Relaxed surfaces of CuNdCl4 (I41/a)

Miller indices refer to the conventional cell with roughly a = 6.5 Å, c = 13.3 Å. A slab's termination, or an adsorbate's site, needn't be the most stable one. Unless it was free, the lattice is the bulk crystal's, which may come from another functional.

A (101) slab (16 Cl, 4 Cu and 4 Nd atoms), relaxed in r2SCAN+rVV10 with the first 8 atoms held:
24
Lattice="6.4145 0 0 -3.2072 7.4392 0 0 0 26.4945" pbc="T T F"
Nd 0 1.646 12.101
Cl -1.452 4.151 12.143
Cl 2.165 6.403 12.429
Cl 2.165 0.047 12.947
Cu 3.207 4.674 13.548
Cl 1.452 3.252 14.024
Cl 4.962 1.685 14.519
Cu 3.207 0.263 14.995
Cl 1.243 6.318 8.136
Cl -1.461 4.484 8.636
Cu 3.221 5.824 8.83
Cl 1.055 0.296 9.78
Cu 3.485 3.61 10.065
Cl 4.236 1.386 10.415
Cl 1.331 3.574 10.507
Nd 0.006 6.142 10.557
Cl -2.048 4.902 15.473
Cl 1.09 5.932 15.916
Cl 1.635 0.854 16.514
Nd 0.034 3.279 16.569
Nd 3.228 6.268 17.578
Cl 5.278 1.279 18.223
Cl 2.164 3.792 18.27
Cl -1.013 5.039 18.65

A (100) slab (32 Cl, 8 Cu and 8 Nd atoms), relaxed in r2SCAN+rVV10:
48
Lattice="6.4145 0 0 0 13.4247 0 0 0 28.0465" pbc="T T F"
Cl 4.997 1.129 7.661
Cl 1.79 2.228 7.661
Cl 4.613 4.902 8.008
Cl 1.406 11.879 8.008
Nd 2.989 0.243 9.241
Nd 6.196 3.113 9.241
Cu 3.539 5.731 9.794
Cu 0.331 11.05 9.794
Cl 1.277 5.559 10.006
Cl 4.484 11.222 10.006
Cl 4.293 7.743 10.775
Cl 1.086 9.038 10.775
Cl 5.154 1.15 10.953
Cl 1.946 2.207 10.953
Cl 4.829 4.434 11.486
Cl 1.621 12.347 11.486
Nd 0.013 6.711 12.275
Nd 3.22 10.07 12.275
Cu 6.364 0.036 12.597
Cu 3.157 3.32 12.597
Cl 1.344 4.402 13.457
Cl 4.552 12.379 13.457
Cl 2.222 7.756 13.669
Cl 5.429 9.025 13.669
Cl 0.985 1.044 14.378
Cl 4.193 2.312 14.378
Cl 5.07 5.667 14.59
Cl 1.863 11.114 14.59
Cu 3.258 6.749 15.45
Cu 0.051 10.032 15.45
Nd 3.194 -0.001 15.772
Nd 6.402 3.357 15.772
Cl 1.586 5.634 16.56
Cl 4.793 11.147 16.56
Cl 4.468 7.862 17.094
Cl 1.261 8.919 17.094
Cl 5.329 1.031 17.272
Cl 2.121 2.326 17.272
Cl 5.138 4.509 18.041
Cl 1.93 12.272 18.041
Cu 2.876 4.337 18.252
Cu 6.083 12.444 18.252
Nd 0.219 6.955 18.805
Nd 3.426 9.826 18.805
Cl 1.802 5.166 20.039
Cl 5.009 11.615 20.039
Cl 4.624 7.841 20.386
Cl 1.417 8.94 20.386

A (101) slab (16 Cl, 4 Cu and 4 Nd atoms), relaxed in r2SCAN+rVV10:
24
Lattice="6.4145 0 0 -3.2072 7.4392 0 0 0 26.6007" pbc="T T F"
Cl -1.313 4.679 7.718
Cl 0.989 0.276 8.868
Cu 3.659 3.647 9.05
Cl 4.228 1.307 9.307
Cl 1.456 3.692 9.531
Nd -0.155 6.139 9.728
Nd 0.023 1.665 11.052
Cl -1.517 4.144 11.217
Cl 2.117 6.45 11.457
Cl 2.11 0.029 12.041
Cu 3.089 4.744 12.613
Cl 1.41 3.258 13.038
Cl 5.005 1.678 13.563
Cu 3.325 0.193 13.988
Cl -2.11 4.907 14.559
Cl 1.09 5.926 15.144
Cl 1.517 0.793 15.384
Nd -0.023 3.272 15.549
Nd 3.363 6.237 16.873
Cl 4.959 1.244 17.07
Cl 2.187 3.63 17.293
Cu 2.756 1.29 17.551
Cl -0.989 4.661 17.733
Cl 1.313 0.258 18.883

A (121) slab (32 Cl, 8 Cu and 8 Nd atoms), relaxed in r2SCAN+rVV10:
48
Lattice="8.1012 0 0 -0.4827 12.1527 0 0 0 26.0399" pbc="T T F"
Cl 6.148 6.779 7.404
Cl 4.254 11.166 8.229
Cl 4.45 2.713 8.288
Cl 0.958 4.959 8.545
Cl 2.289 8.405 8.84
Nd 6.414 4.447 8.927
Cl 7.415 10.132 8.941
Cu 6.11 12.114 8.976
Cl 7.762 1.805 9.216
Nd 5.03 8.575 9.195
Cu 4.26 0.854 9.669
Cl 4.387 5.898 10.117
Cu 2.114 5.24 10.422
Cl 2.211 0.045 10.706
Nd 1.135 9.464 11.136
Cl 6.889 7.797 11.195
Cl 7.252 4.335 11.524
Cl 3.974 9.697 11.487
Cl 5.289 1.534 11.668
Cl 2.334 3.296 11.791
Nd 0.078 1.649 12.035
Cl 1.89 6.854 12.09
Cl 7.123 11.072 12.335
Cu 6.427 6.147 12.719
Cu 5.242 10.238 13.321
Cl 4.546 5.313 13.705
Cl 1.678 9.531 13.949
Nd 3.973 2.583 14.005
Cl 1.717 0.937 14.249
Cl 6.863 2.698 14.372
Cl 4.417 12.05 14.516
Cl 7.695 6.687 14.553
Cl 4.78 8.588 14.845
Nd 2.433 6.92 14.904
Cl 1.84 4.187 15.334
Cu 1.454 11.145 15.618
Cl 7.282 10.486 15.923
Cu 7.892 3.378 16.371
Cl 4.389 2.427 16.824
Nd 6.639 7.81 16.845
Cu 5.559 4.271 17.063
Cl 4.254 6.253 17.099
Nd 5.255 11.938 17.113
Cl 1.279 7.98 17.2
Cl 2.609 11.426 17.495
Cl 7.702 1.519 17.752
Cl 7.415 5.219 17.811
Cl 5.521 9.606 18.636

A (103) slab (24 Cl, 6 Cu and 6 Nd atoms), relaxed in r2SCAN+rVV10:
36
Lattice="6.4145 0 0 -3.2072 11.7317 0 0 0 26.1872" pbc="T T F"
Cl 1.805 9.576 7.465
Cl 0.682 5.524 7.823
Cu 0.986 7.657 8.105
Cl 1.098 1.774 8.349
Cl -1.318 9.198 8.82
Nd 3.197 11.117 9.204
Cl 4.646 1.548 9.912
Nd -0.038 3.892 9.91
Cl 4.13 5.482 9.895
Cu -0.061 8.298 10.433
Cl 0.915 6.36 11.122
Cl 1.611 9.908 11.139
Cl -1.814 11.572 11.535
Cl 2.077 3.275 11.574
Cu 3.24 1.27 11.712
Cl -1.83 8.205 12.169
Cl 5.298 3.807 12.611
Nd 3.274 5.793 12.564
Cl 4.324 0.533 13.576
Nd 3.141 10.279 13.623
Cl 1.83 7.868 14.018
Cu -0.032 3.071 14.475
Cl 1.13 1.066 14.613
Cl 1.814 4.5 14.652
Cl -1.611 6.165 15.049
Cl -0.915 9.712 15.066
Cu 0.061 7.774 15.755
Nd 3.245 0.449 16.278
Cl 4.976 2.792 16.276
Cl 2.285 10.59 16.292
Nd 3.217 4.955 16.983
Cl 1.318 6.875 17.367
Cl 2.109 2.566 17.838
Cu -0.986 8.416 18.082
Cl -0.682 10.548 18.364
Cl 4.609 6.497 18.722
